Relaxed crystal structures

ZnSiTeO6 (P312), relaxed in r2SCAN:
{"group": "P312", "cell": {"a": 4.862, "c": 4.507}, "sites": [["Zn", "1a", 0, 0, 0], ["Si", "1d", "1/3", "2/3", 0.5], ["Te", "1f", "2/3", "1/3", 0.5], ["O", "6l", 0.3521, 0.9806, 0.2754]]}

Zn3SiO4(O2) (C2221), relaxed in r2SCAN:
{"group": "C222_1", "cell": {"a": 4.774, "b": 21.953, "c": 4.718}, "sites": [["Zn", "4b", 0, 0.25, 0.25], ["Zn", "4b", 0, 0.0736, 0.25], ["Zn", "4b", 0, 0.4224, 0.25], ["Si", "4b", 0, 0.8369, 0.25], ["O", "8c", 0.2006, 0.7946, 0.449], ["O", "8c", 0.1991, 0.8786, 0.0449], ["O", "8c", 0.7197, 0.967, 0.9761]]}

Zn4BeSi2O8(O2) (C2221), relaxed in r2SCAN:
{"group": "C222_1", "cell": {"a": 4.395, "b": 37.914, "c": 4.676}, "sites": [["Zn", "4b", 0, 0.2523, 0.25], ["Zn", "4b", 0, 0.0405, 0.25], ["Be", "4b", 0, 0.4596, 0.25], ["Zn", "4b", 0, 0.142, 0.25], ["Zn", "4b", 0, 0.3569, 0.25], ["Si", "4b", 0, 0.9113, 0.25], ["Si", "4b", 0, 0.6963, 0.25], ["O", "8c", 0.201, 0.886, 0.4597], ["O", "8c", 0.2363, 0.9361, 0.0694], ["O", "8c", 0.6914, 0.9808, 0.0013], ["O", "8c", 0.7048, 0.829, 0.5439], ["O", "8c", 0.7107, 0.7784, 0.9509]]}

Zn4BeSi2O8(O2) (P21), relaxed in r2SCAN:
{"group": "P2_1", "cell": {"a": 4.367, "b": 4.751, "c": 18.602, "beta": 94.73}, "sites": [["Zn", "2a", 0.7479, 0.7539, 0.4941], ["Zn", "2a", 0.9255, 0.75, 0.9272], ["Be", "2a", 0.4062, 0.2455, 0.9237], ["Zn", "2a", 0.828, 0.7528, 0.7215], ["Zn", "2a", 0.3249, 0.254, 0.7153], ["Si", "2a", 0.8676, 0.2499, 0.8278], ["Si", "2a", 0.2883, 0.7539, 0.6091], ["O", "2a", 0.0504, 0.4604, 0.7767], ["O", "2a", 0.6444, 0.0484, 0.7756], ["O", "2a", 0.1238, 0.0643, 0.8761], ["O", "2a", 0.6621, 0.4284, 0.8814], ["O", "2a", 0.5616, -0.0334, 0.9623], ["O", "2a", 0.2101, 0.4532, 0.9734], ["O", "2a", 0.5123, 0.5504, 0.6608], ["O", "2a", 0.1004, 0.957, 0.6608], ["O", "2a", 0.4806, 0.9533, 0.5574], ["O", "2a", 0.0597, 0.5545, 0.5574]]}

Li4Zn3Si2O8(O2) (C2221), relaxed in r2SCAN:
{"group": "C222_1", "cell": {"a": 4.44, "b": 40.315, "c": 4.43}, "sites": [["Li", "4b", 0, 0.25, 0.25], ["Zn", "4b", 0, 0.0438, 0.25], ["Zn", "4b", 0, 0.455, 0.25], ["Li", "4b", 0, 0.1473, 0.25], ["Li", "4b", 0, 0.3526, 0.25], ["Li", "4b", 0, 0.6019, 0.25], ["Zn", "4b", 0, 0.8013, 0.25], ["Si", "4b", 0, 0.9018, 0.25], ["Si", "4b", 0, 0.6987, 0.25], ["O", "8c", 0.2179, 0.881, 0.4664], ["O", "8c", 0.2135, 0.927, 0.0329], ["O", "8c", 0.7344, 0.9821, 0.9895], ["O", "8c", 0.7165, 0.8244, 0.5336], ["O", "8c", 0.7164, 0.7782, 0.9666]]}

CdZn4Si2O8(O2) (C2221), relaxed in r2SCAN:
{"group": "C222_1", "cell": {"a": 4.852, "b": 37.565, "c": 4.813}, "sites": [["Cd", "4b", 0, 0.2494, 0.25], ["Zn", "4b", 0, 0.042, 0.25], ["Zn", "4b", 0, 0.4557, 0.25], ["Zn", "4b", 0, 0.1421, 0.25], ["Zn", "4b", 0, 0.3579, 0.25], ["Si", "4b", 0, 0.9072, 0.25], ["Si", "4b", 0, 0.6914, 0.25], ["O", "8c", 0.1984, 0.8828, 0.4468], ["O", "8c", 0.1972, 0.9312, 0.0471], ["O", "8c", 0.7173, 0.9807, 0.9732], ["O", "8c", 0.6973, 0.8331, 0.5535], ["O", "8c", 0.6942, 0.7838, 0.9471]]}

Mg2Zn3Si2O8(O2) (C2221), relaxed in r2SCAN:
{"group": "C222_1", "cell": {"a": 4.789, "b": 36.879, "c": 4.776}, "sites": [["Zn", "4b", 0, 0.2499, 0.25], ["Mg", "4b", 0, 0.0449, 0.25], ["Mg", "4b", 0, 0.4555, 0.25], ["Zn", "4b", 0, 0.1477, 0.25], ["Zn", "4b", 0, 0.3525, 0.25], ["Si", "4b", 0, 0.9037, 0.25], ["Si", "4b", 0, 0.6988, 0.25], ["O", "8c", 0.1989, 0.8786, 0.4493], ["O", "8c", 0.1988, 0.9287, 0.0511], ["O", "8c", 0.7182, 0.9806, 0.9645], ["O", "8c", 0.6984, 0.8264, 0.5513], ["O", "8c", 0.6984, 0.7761, 0.9486]]}

Zn5Si2O8(O2) (C2221), relaxed in r2SCAN:
{"group": "C222_1", "cell": {"a": 4.754, "b": 37.33, "c": 4.723}, "sites": [["Zn", "4b", 0, 0.0435, 0.25], ["Zn", "4b", 0, 0.1473, 0.25], ["Zn", "4b", 0, 0.2497, 0.25], ["Zn", "4b", 0, 0.3526, 0.25], ["Zn", "4b", 0, 0.4543, 0.25], ["Si", "4b", 0, 0.6987, 0.25], ["Si", "4b", 0, 0.9039, 0.25], ["O", "8c", 0.1992, 0.2763, 0.5498], ["O", "8c", 0.1996, 0.0716, 0.5449], ["O", "8c", 0.1999, 0.3263, 0.9495], ["O", "8c", 0.2007, 0.121, 0.9493], ["O", "8c", 0.2203, 0.4806, 0.5234]]}

Zn5Si2O8(O2) (P42/ncm), relaxed in r2SCAN:
{"group": "P4_2/ncm", "origin": 2, "cell": {"a": 4.721, "c": 37.365}, "sites": [["Zn", "4b", 0.75, 0.25, 0.75], ["Zn", "8f", 0.75, 0.25, 0.0439], ["Zn", "8f", 0.75, 0.25, 0.1469], ["Si", "4e", 0.25, 0.25, 0.9046], ["Si", "4e", 0.25, 0.25, 0.1984], ["O", "8i", 0.0479, 0.0479, 0.0179], ["O", "8i", 0.0477, 0.0477, 0.4292], ["O", "8i", 0.9504, 0.9504, 0.1204], ["O", "8i", 0.5498, 0.5498, 0.3266], ["O", "8i", 0.0498, 0.0498, 0.2235]]}
